Relaxed surfaces of Ba6F8SrBi3 (P4mm)

Miller indices refer to the conventional cell with roughly a = 4.2 Å, c = 25.7 Å. A slab's termination, or an adsorbate's site, needn't be the most stable one. Unless it was free, the lattice is the bulk crystal's, which may come from another functional.

A (102) slab (36 Ba, 18 Bi, 48 F and 6 Sr atoms), relaxed in r2SCAN+rVV10 with the first 38 atoms held:
108
Lattice="8.4854 0 0 0 27.0538 0 0 0 27.8858" pbc="T T F"
Bi 2.121 10.009 11.929
Bi 6.364 10.009 11.929
Bi 0 17.912 12.305
Bi 4.243 17.912 12.305
F 0 25.189 12.474
F 4.243 25.189 12.474
F 2.121 5.725 12.747
F 6.364 5.725 12.747
Sr 2.121 26.46 12.894
Sr 6.364 26.46 12.894
F 0 13.629 13.124
F 4.243 13.629 13.124
Ba 0 7.183 13.229
Ba 4.243 7.183 13.229
F 2.121 21.544 13.504
F 6.364 21.544 13.504
Ba 2.121 15.087 13.606
Ba 6.364 15.087 13.606
Ba 0 23.032 13.996
Ba 4.243 23.032 13.996
Ba 2.121 3.592 14.277
Ba 6.364 3.592 14.277
F 2.121 24.523 14.489
F 6.364 24.523 14.489
Ba 0 11.495 14.653
Ba 4.243 11.495 14.653
F 0 5.06 14.762
F 4.243 5.06 14.762
Ba 2.121 19.399 15.03
Ba 6.364 19.399 15.03
F 2.121 12.963 15.138
F 6.364 12.963 15.138
F 0 20.878 15.519
F 4.243 20.878 15.519
Bi 0 0.753 15.573
Bi 4.243 0.753 15.573
Bi 2.121 8.679 15.957
Bi 6.364 8.679 15.957
F 4.247 26.682 8.493
F 8.481 26.682 8.493
F 6.364 6.994 8.672
Bi 2.121 11.014 8.734
F 2.121 6.943 8.801
Ba 2.121 15.381 8.8
F 4.502 14.561 8.906
F 8.226 14.561 8.906
Sr 2.121 0.659 9.214
Sr 6.364 0.678 9.206
Ba 0 8.383 9.259
Ba 4.242 8.383 9.259
Bi 0.492 18.53 9.344
Bi 3.75 18.53 9.344
F 6.364 22.965 9.433
Ba 6.364 16.189 9.54
F 2.121 23.052 9.474
Ba 4.264 24.361 9.884
Ba 8.464 24.361 9.884
Ba 2.121 4.881 10.349
Ba 6.364 4.916 10.328
F 2.121 25.78 10.528
F 6.364 25.794 10.522
F 0 6.287 10.745
F 4.243 6.287 10.745
Ba 4.303 12.734 10.72
Ba 8.425 12.734 10.72
Ba 6.364 20.753 10.945
F 2.121 14.229 11.071
Ba 2.121 20.975 11.055
F 6.364 14.256 11.179
Bi 4.249 2.168 11.402
Bi 8.479 2.168 11.402
F 4.319 22.313 11.453
F 8.409 22.313 11.453
Bi 0.006 16.565 16.516
Bi 4.237 16.565 16.516
F 0.017 23.687 16.468
F 4.226 23.687 16.468
F 2.121 4.446 16.718
F 6.364 4.494 16.705
Sr 6.364 24.916 16.863
Sr 2.121 24.979 16.897
F 0.001 12.431 17.123
F 4.241 12.431 17.123
Ba 0.029 5.892 17.209
Ba 4.213 5.892 17.209
Ba 6.364 13.843 17.534
F 6.364 20.143 17.543
Ba 2.121 13.808 17.558
F 2.121 20.143 17.553
Ba 0.007 21.645 18.094
Ba 4.236 21.645 18.094
F 6.364 22.986 18.336
Ba 2.121 2.482 18.378
F 2.121 23.018 18.351
Ba 6.364 2.704 18.541
Bi 4.354 26.897 18.537
Bi 8.374 26.897 18.537
Ba 0 10.359 18.639
Ba 4.242 10.359 18.639
F 0.087 3.952 18.875
F 4.156 3.952 18.875
Ba 2.121 18.096 18.971
Ba 6.364 18.104 18.972
Bi 6.364 7.75 19.096
F 6.364 11.794 19.078
F 2.121 11.745 19.218
F 0.002 19.382 19.603
F 4.241 19.382 19.603

A (102) slab (18 Ba, 9 Bi, 24 F and 3 Sr atoms), relaxed in r2SCAN+rVV10 with the first 20 atoms held:
54
Lattice="4.2427 0 0 0 27.0538 0 0 0 28.2622" pbc="T T F"
Bi 2.121 10.009 11.929
Bi 0 17.912 12.305
F 0 25.189 12.474
F 2.121 5.725 12.747
Sr 2.121 26.46 12.894
F 0 13.629 13.124
Ba 0 7.183 13.229
F 2.121 21.544 13.504
Ba 2.121 15.087 13.606
Ba 0 23.032 13.996
Ba 2.121 3.592 14.277
F 2.121 24.523 14.489
Ba 0 11.495 14.653
F 0 5.06 14.762
Ba 2.121 19.399 15.03
F 2.121 12.963 15.138
F 0 20.878 15.519
Bi 0 0.753 15.573
Bi 2.121 8.679 15.957
Bi 0 16.582 16.334
F 0 26.547 8.526
F 2.121 6.662 8.631
Bi 2.121 10.86 8.927
Ba 0 8.15 9.096
F 0 15.28 9.121
Sr 2.121 0.564 9.222
F 2.121 22.818 9.517
Ba 2.121 16.504 9.693
Ba 0 24.247 9.935
Ba 2.121 4.797 10.366
F 2.121 25.666 10.532
Ba 0 13.005 10.599
F 0 6.189 10.776
F 2.121 14.445 11.092
Ba 2.121 20.686 11.112
Bi 0 2.069 11.423
F 0 22.15 11.46
F 0 23.807 16.412
F 2.121 4.576 16.709
Sr 2.121 25.043 16.862
Ba 0 5.983 17.111
F 0 12.147 17.151
F 2.121 20.286 17.48
Ba 2.121 13.607 17.648
Ba 0 21.774 18.063
F 2.121 23.147 18.322
Ba 2.121 2.633 18.406
Ba 0 10.119 18.545
Bi 0 26.962 18.563
F 0 4.135 18.871
F 2.121 11.303 19.145
Ba 2.121 18.426 19.222
Bi 0 15.698 19.349
F 0 19.806 19.732

A (103) slab (18 Ba, 9 Bi, 24 F and 3 Sr atoms), relaxed in r2SCAN+rVV10 with the first 21 atoms held:
54
Lattice="4.2427 0 0 0 28.669 0 0 0 28.6881" pbc="T T F"
Ba 2.121 19.248 12.29
F 2.121 24.398 12.474
Ba 0 5.523 12.592
F 0 20.644 12.982
Ba 2.121 1.82 13.125
Bi 0 16.275 13.185
F 0 11.919 13.394
F 0 3.205 13.811
Bi 0 27.496 14.009
Ba 2.121 13.295 14.076
F 0 23.456 14.375
Ba 0 9.591 14.608
F 2.121 19.702 14.883
Sr 2.121 24.655 14.97
F 2.121 10.977 15.295
Bi 2.121 6.62 15.503
Ba 0 21.107 15.579
F 2.121 2.263 15.712
Ba 2.121 17.364 16.092
F 2.121 22.514 16.276
Ba 0 3.639 16.394
F 2.121 5.446 8.002
Ba 0 6.899 8.57
Bi 2.121 9.727 8.588
Ba 2.121 3.338 9.469
F 0 14.044 9.686
F 0 4.708 9.994
Ba 2.121 15.172 10.415
Bi 0 0.471 10.539
F 0 25.292 10.577
Ba 0 11.548 10.743
F 2.121 21.577 11.146
Sr 2.121 26.463 11.176
Bi 2.121 8.459 11.375
F 2.121 12.919 11.504
Ba 0 23.013 11.747
F 2.121 4.137 11.897
F 0 18.834 16.837
Ba 2.121 28.653 17.043
F 0 9.957 17.172
Bi 0 14.406 17.293
Bi 0 25.796 17.573
F 0 1.426 17.661
Ba 2.121 11.327 17.933
F 0 21.859 18.159
Ba 0 7.719 18.264
Sr 2.121 23.061 18.563
F 2.121 18.117 18.677
F 2.121 8.83 19.008
Ba 0 19.501 19.403
F 2.121 21.008 19.877
Bi 0 13.12 20.083
Ba 2.121 15.941 20.113
F 0 17.318 20.759

A (105) slab (24 Ba, 12 Bi, 32 F and 4 Sr atoms), relaxed in r2SCAN+rVV10 with the first 34 atoms held:
72
Lattice="4.2427 0 0 0 33.3154 0 0 0 27.6125" pbc="T T F"
F 0 5.934 11.217
F 2.121 29.32 11.27
F 0 19.644 11.534
Ba 2.121 13.321 11.815
Ba 0 3.391 11.868
Ba 2.121 26.777 11.922
Bi 0 10.223 12.008
Bi 2.121 0.294 12.061
Bi 0 23.661 12.1
Ba 2.121 7.118 12.195
Ba 0 17.082 12.17
Ba 0 30.504 12.248
Sr 2.121 20.677 12.386
F 0 14.523 12.807
F 2.121 4.584 12.853
F 0 27.969 12.906
F 2.121 18.293 13.17
F 2.121 13.172 14.443
F 0 3.233 14.489
F 2.121 26.618 14.542
F 0 16.943 14.805
Ba 0 0.689 15.139
Ba 2.121 10.62 15.086
Ba 2.121 24.075 15.193
Bi 0 7.522 15.279
Bi 2.121 30.908 15.333
Ba 0 14.381 15.441
Bi 0 20.959 15.371
Ba 2.121 4.417 15.466
Ba 0 27.802 15.519
Sr 2.121 17.975 15.658
F 2.121 1.882 16.124
F 0 11.821 16.079
F 0 25.267 16.177
F 0 8.614 7.966
F 2.121 18.547 7.952
F 2.121 31.95 8.028
F 0 22.338 8.319
Ba 2.121 15.993 8.597
Ba 0 6.09 8.664
Bi 0 12.959 8.742
Ba 2.121 29.427 8.727
Bi 2.121 2.998 8.805
Ba 2.121 9.884 8.824
Ba 0 19.804 8.866
Bi 0 26.286 8.929
Ba 0 33.237 8.877
Sr 2.121 23.338 9.152
F 2.121 7.279 9.519
F 0 17.203 9.487
F 0 30.618 9.564
F 2.121 20.956 9.91
F 2.121 15.913 11.144
F 2.121 15.585 16.377
F 2.121 10.471 17.732
F 0 0.543 17.816
F 2.121 23.94 17.871
F 0 14.321 18.097
Bi 0 4.82 18.519
Ba 2.121 7.891 18.467
Ba 0 31.262 18.524
Bi 0 18.315 18.612
Ba 2.121 21.352 18.582
Bi 2.121 28.207 18.58
Ba 2.121 1.734 18.672
Ba 0 11.663 18.721
Ba 0 25.129 18.728
Sr 2.121 15.395 18.758
F 0 9.119 19.353
F 0 22.62 19.444
F 2.121 32.533 19.382
F 2.121 13.045 19.492

A (101) slab (18 Ba, 9 Bi, 24 F and 3 Sr atoms), relaxed in r2SCAN+rVV10 with the first 30 atoms held:
54
Lattice="4.2427 0 0 0 26.0366 0 0 0 31.6969" pbc="T T F"
F 2.121 8.023 12.711
Ba 2.121 21.885 12.85
Ba 0 9.538 12.961
F 0 23.422 13.104
F 0 0.482 13.616
Ba 0 14.018 13.701
Sr 2.121 1.803 13.834
F 2.121 15.544 13.953
Ba 2.121 6.152 14.552
Bi 0 19.303 14.574
F 0 7.677 14.804
F 2.121 23.077 15.197
Bi 2.121 11.437 15.425
Ba 0 24.623 15.453
F 2.121 0.136 15.709
F 0 15.198 16.046
Bi 0 3.548 16.272
Ba 2.121 16.713 16.296
F 2.121 7.331 16.897
Ba 2.121 21.194 17.036
Ba 0 8.846 17.147
F 0 22.731 17.29
F 0 25.827 17.802
Ba 0 13.327 17.887
Sr 2.121 1.112 18.02
F 2.121 14.853 18.139
Ba 2.121 5.46 18.738
Bi 0 18.612 18.76
F 0 6.986 18.99
F 2.121 22.385 19.383
Bi 0 4.767 8.82
F 0 1.033 9.459
Sr 2.121 2.272 9.732
Ba 2.121 7.129 10.279
F 0 8.709 10.588
F 2.121 23.81 11.055
Ba 0 25.205 11.232
Bi 0 19.618 11.437
F 2.121 0.767 11.626
F 0 15.431 11.64
Bi 0 4.397 11.885
Ba 2.121 16.999 11.862
Ba 0 23.91 19.651
F 2.121 25.444 19.753
Bi 2.121 10.74 19.924
F 0 14.644 20.188
Ba 2.121 16.096 20.366
Ba 2.121 20.477 21.022
F 2.121 6.415 21.09
Ba 0 7.945 21.408
F 0 21.893 21.425
Ba 0 12.966 22.199
F 2.121 14.498 22.36
Bi 2.121 10.273 22.95

A (203) slab (36 Ba, 18 Bi, 48 F and 6 Sr atoms), relaxed in r2SCAN+rVV10 with the first 55 atoms held:
108
Lattice="4.2427 0 0 0 52.9304 0 0 0 30.6603" pbc="T T F"
Bi 2.121 10.742 12.244
Bi 0 2.81 12.465
Ba 2.121 47.316 12.563
Ba 0 39.406 12.789
F 2.121 22.363 12.938
F 0 48.828 12.938
Ba 2.121 31.497 13.015
F 0 14.442 13.161
F 2.121 40.907 13.161
Ba 0 23.884 13.315
F 2.121 6.532 13.387
F 0 32.998 13.387
Ba 2.121 15.932 13.53
F 2.121 25.409 13.692
F 0 51.874 13.692
Ba 0 8.023 13.756
Sr 2.121 0.243 14.014
Bi 0 44.606 14.077
Bi 2.121 36.697 14.304
Bi 0 28.765 14.524
Ba 2.121 20.34 14.622
Ba 0 12.431 14.848
F 0 21.853 14.997
F 2.121 48.318 14.997
Ba 2.121 4.522 15.074
F 2.121 13.932 15.22
F 0 40.397 15.22
F 0 6.022 15.446
F 2.121 32.488 15.446
Ba 0 49.84 15.374
Ba 2.121 41.887 15.589
F 0 24.899 15.752
Ba 0 33.978 15.815
F 2.121 51.364 15.752
Bi 0 17.631 16.136
Sr 2.121 26.198 16.074
Bi 2.121 9.722 16.363
Bi 0 1.79 16.583
Ba 2.121 46.295 16.681
Ba 0 38.386 16.907
F 2.121 21.343 17.056
Ba 2.121 30.477 17.133
F 0 47.808 17.056
F 0 13.422 17.279
F 2.121 39.887 17.279
Ba 0 22.864 17.433
F 2.121 5.512 17.505
F 0 31.977 17.505
Ba 2.121 14.912 17.648
F 2.121 24.389 17.811
F 0 50.854 17.811
Ba 0 7.003 17.874
Sr 2.121 52.154 18.133
Bi 0 43.586 18.195
Bi 2.121 35.677 18.422
Bi 0 19.389 8.719
F 2.121 23.866 8.855
F 0 15.125 8.982
Ba 2.121 16.645 9.271
Ba 0 25.225 9.256
F 2.121 7.614 9.397
F 0 0.106 9.666
F 2.121 26.708 9.823
Ba 0 8.994 9.859
Sr 2.121 1.17 10.285
Ba 2.121 21.64 10.371
Ba 0 13.372 10.838
F 0 23.193 10.814
F 0 41.017 10.873
F 2.121 49.408 10.893
Bi 0 45.177 10.974
Ba 2.121 5.48 11.071
F 2.121 14.8 11.132
Ba 2.121 42.529 11.203
Ba 0 50.755 11.223
F 0 6.928 11.321
F 2.121 33.612 11.415
Bi 0 18.681 11.707
F 0 26.039 11.702
F 2.121 52.273 11.723
Ba 0 35.031 11.891
Sr 2.121 27.234 12.197
Ba 2.121 19.332 18.556
Bi 0 27.758 18.888
F 0 20.579 19.021
F 2.121 47.314 19.105
Ba 0 11.794 19.242
F 0 39.575 19.271
Ba 2.121 3.945 19.492
Bi 2.121 9.147 19.464
F 2.121 31.41 19.531
Ba 2.121 41.005 19.547
Ba 0 48.889 19.515
F 2.121 13.326 19.58
Bi 0 1.212 19.675
F 2.121 50.24 19.697
F 0 5.284 19.777
F 0 23.754 19.82
Ba 0 32.871 19.935
Sr 2.121 24.994 20.128
Ba 2.121 45.34 20.577
Ba 0 37.807 21.142
F 0 46.622 21.156
Ba 2.121 29.721 21.485
Bi 2.121 35.115 21.496
F 2.121 39.338 21.473
F 0 31.08 21.766
Bi 0 26.939 21.869
